Relaxed structures: Im-3m Ta(100) on C2/c Pd5B2(11-1)

9 cells of Ta(100) on 2 of Pd5B2(11-1), with [02-1] along [011]; the film is strained by +0.4% and −2.1% in the plane and +1.4% along its normal. The learned potential PET-MAD placed the film on the substrate, for up to three pairs of terminations. DFT then relaxed up to 6 Å on each side of the interface, with the rest of the substrate held and the rest of the film rigid, and the same atoms of each slab alone.

The interface (B32Pd80Ta63), relaxed in r2SCAN+rVV10:
175
Lattice="2.4265 6.9812 0 -11.3186 6.9812 0 0 0 38.4" pbc="T T F"
Pd -2.483 5.503 6.792
Pd -6.929 12.484 6.792
Pd 0.147 0.66 7.045
Pd -4.299 7.641 7.045
Pd -0.612 3.53 7.265
Pd -5.058 10.511 7.265
B -3.245 3.575 7.418
Pd -6.957 8.486 7.411
Pd -0.084 8.486 7.411
B -7.691 10.557 7.418
B -8.826 7.429 7.639
B -1.953 7.429 7.639
Pd -9.392 9.459 7.892
Pd -2.52 9.459 7.892
Pd -4.864 5.161 8.196
Pd -9.31 12.142 8.196
B -5.515 7.265 8.646
B 1.357 7.265 8.646
Pd -7.355 6.067 8.703
Pd -0.483 6.067 8.703
B 0.416 3.977 8.972
B -4.029 10.958 8.972
Pd -2.481 4.085 9.233
Pd -6.927 11.066 9.233
Pd -9.871 6.939 9.355
Pd -2.999 6.939 9.355
Pd -0.413 2.059 9.639
Pd -4.859 9.04 9.639
Pd -7.557 8.399 10.209
Pd -0.684 8.399 10.209
Pd -4.957 3.529 10.513
Pd -9.403 10.51 10.513
Pd -5.474 6.487 10.73
Pd 1.399 6.487 10.73
B -8.374 6.471 10.805
B -1.501 6.471 10.805
Pd -0.539 4.456 11.081
Pd -4.985 11.437 11.081
B -2.506 3.232 11.167
B -6.952 10.213 11.167
Pd -3.074 5.303 11.655
Pd -7.52 12.285 11.655
Pd -9.944 8.085 11.824
Pd -3.072 8.085 11.824
B 0.841 3.145 12.314
B -3.605 10.126 12.314
Pd -1.124 1.987 12.365
Pd -5.57 8.968 12.365
Pd -7.53 6.923 12.681
B -4.647 6.913 12.659
Pd -0.658 6.923 12.681
B 2.225 6.913 12.659
Pd -3.627 2.861 12.895
Pd -8.073 9.842 12.895
Pd -5.454 4.976 13.218
Pd 1.419 4.976 13.218
Pd -1.307 4.347 13.817
Pd -5.753 11.328 13.817
Pd -10.005 6.462 14.14
Pd -3.133 6.462 14.14
B -2.113 2.41 14.376
Pd 0.77 2.401 14.353
B -6.559 9.391 14.376
Pd -3.676 9.382 14.353
B -7.601 6.178 14.72
B -0.729 6.178 14.72
Pd -5.636 7.337 14.67
Pd 1.236 7.337 14.67
Pd -8.145 8.2 15.175
Pd -1.235 8.285 15.215
Pd -8.25 10.982 15.412
Pd -3.581 4.083 15.49
B -4.224 6.058 15.916
B -8.736 12.929 15.93
Pd -6.141 4.813 15.982
Pd 0.606 4.942 16.061
B -2.686 9.827 16.115
Pd -1.272 2.842 16.235
B -9.971 9.902 16.254
Pd -5.824 9.9 16.304
Pd -8.694 5.638 16.454
Pd -1.795 5.976 16.584
Pd -10.549 7.757 16.795
Pd -3.625 7.989 16.76
Pd -6.481 7.279 17.269
Pd 0.544 7.334 17.609
Pd -8.463 9.396 17.628
Pd -3.867 2.501 17.866
B -5.075 8.79 17.892
B -7.09 5.469 17.995
Pd -4.43 5.575 18.02
Pd -8.936 12.182 18.129
B -1.763 2.347 18.213
B -0.125 5.43 18.177
Pd 0.292 3.021 18.388
Pd -4.04 10.565 18.581
B -9.912 8.357 18.723
Pd -1.94 4.465 18.773
Pd -8.724 6.71 18.914
Pd -6.469 9.119 19.242
Pd -3.967 7.974 19.609
B -2.41 9.31 19.637
B -3.217 5.93 19.732
Pd -1.418 7.032 19.695
B -7.765 12.487 19.773
Pd 0.049 0.239 20.145
Pd -2.055 2.193 20.315
Pd 0.399 4.86 20.3
Pd -6.386 6.427 20.288
Pd -4.284 4.21 20.435
Pd -8.881 9.215 20.398
Pd -6.149 11.377 20.431
Ta -1.919 4.614 21.707
Ta -8.759 6.829 21.748
Ta 0.227 2.354 21.806
Ta -6.379 8.978 21.803
Ta -8.684 11.565 21.754
Ta -6.475 4.265 21.916
Ta -4.155 6.673 21.899
Ta 0.35 6.94 21.859
Ta -1.979 8.869 21.899
Ta -11.051 6.885 23.426
Ta -8.733 9.162 23.445
Ta -2.01 2.22 23.486
Ta -4.219 4.373 23.505
Ta 0.354 4.549 23.487
Ta -6.512 6.707 23.487
Ta -6.405 11.429 23.468
Ta -1.891 6.74 23.587
Ta -4.178 9.021 23.572
Ta 0.307 2.172 25.114
Ta -6.549 4.449 25.131
Ta -8.788 6.807 25.1
Ta 0.429 6.82 25.139
Ta -6.471 9.109 25.142
Ta -8.675 11.466 25.118
Ta -1.935 4.46 25.162
Ta -4.226 6.745 25.174
Ta -1.853 9.109 25.163
Ta -1.999 2.149 26.811
Ta -4.245 4.476 26.811
Ta 0.337 4.476 26.811
Ta -6.491 6.803 26.811
Ta -1.909 6.803 26.811
Ta -8.736 9.13 26.811
Ta -4.154 9.13 26.811
Ta -6.4 11.457 26.811
Ta -8.646 13.784 26.811
Ta 0.29 2.148 28.507
Ta -6.538 4.475 28.507
Ta -1.956 4.475 28.507
Ta -8.783 6.802 28.507
Ta -4.202 6.802 28.507
Ta 0.38 6.802 28.507
Ta -6.447 9.129 28.507
Ta -1.865 9.129 28.507
Ta -8.693 11.456 28.507
Ta -2.004 2.146 30.185
Ta -4.25 4.473 30.185
Ta 0.332 4.473 30.185
Ta -6.495 6.8 30.185
Ta -1.913 6.801 30.185
Ta -8.741 9.127 30.185
Ta -4.159 9.127 30.185
Ta -6.405 11.455 30.185
Ta -8.65 13.782 30.185
Ta 0.285 2.147 31.653
Ta -6.542 4.474 31.653
Ta -1.96 4.474 31.653
Ta -8.787 6.801 31.653
Ta -4.206 6.801 31.653
Ta 0.376 6.801 31.653
Ta -6.451 9.128 31.653
Ta -1.87 9.128 31.653
Ta -8.697 11.455 31.653

The strained slab of Im-3m Ta(100) alone (Ta63), relaxed in r2SCAN+rVV10:
63
Lattice="2.4265 6.9812 0 -11.3186 6.9812 0 0 0 23.04" pbc="T T F"
Ta 0.218 2.128 6.675
Ta -6.609 4.455 6.675
Ta -2.027 4.455 6.675
Ta -8.855 6.782 6.675
Ta -4.273 6.782 6.675
Ta 0.309 6.782 6.675
Ta -6.519 9.109 6.675
Ta -1.937 9.109 6.675
Ta -8.764 11.436 6.675
Ta -2.072 2.128 8.146
Ta -4.318 4.455 8.146
Ta 0.264 4.455 8.146
Ta -6.563 6.782 8.146
Ta -1.982 6.782 8.146
Ta -8.809 9.109 8.146
Ta -4.227 9.109 8.146
Ta -6.473 11.436 8.146
Ta -8.719 13.763 8.146
Ta 0.219 2.128 9.798
Ta -6.608 4.455 9.798
Ta -2.027 4.455 9.798
Ta -8.854 6.782 9.798
Ta -4.272 6.782 9.798
Ta 0.309 6.782 9.798
Ta -6.518 9.109 9.798
Ta -1.936 9.109 9.798
Ta -8.764 11.436 9.798
Ta -2.072 2.127 11.516
Ta -4.318 4.454 11.516
Ta 0.264 4.454 11.516
Ta -6.564 6.781 11.516
Ta -1.982 6.781 11.516
Ta -8.809 9.108 11.516
Ta -4.228 9.108 11.516
Ta -6.473 11.435 11.516
Ta -8.719 13.762 11.516
Ta 0.217 2.126 13.212
Ta -6.611 4.453 13.212
Ta -2.029 4.453 13.212
Ta -8.856 6.78 13.212
Ta -4.274 6.78 13.212
Ta 0.307 6.78 13.212
Ta -6.52 9.107 13.212
Ta -1.938 9.107 13.212
Ta -8.766 11.434 13.212
Ta -2.077 2.125 14.891
Ta -4.322 4.452 14.891
Ta 0.259 4.452 14.891
Ta -6.568 6.779 14.891
Ta -1.986 6.779 14.891
Ta -8.814 9.106 14.891
Ta -4.232 9.106 14.891
Ta -6.478 11.433 14.891
Ta -8.723 13.76 14.891
Ta 0.212 2.125 16.358
Ta -6.615 4.452 16.358
Ta -2.033 4.452 16.358
Ta -8.861 6.779 16.358
Ta -4.279 6.779 16.358
Ta 0.303 6.779 16.358
Ta -6.524 9.106 16.358
Ta -1.943 9.106 16.358
Ta -8.77 11.433 16.358
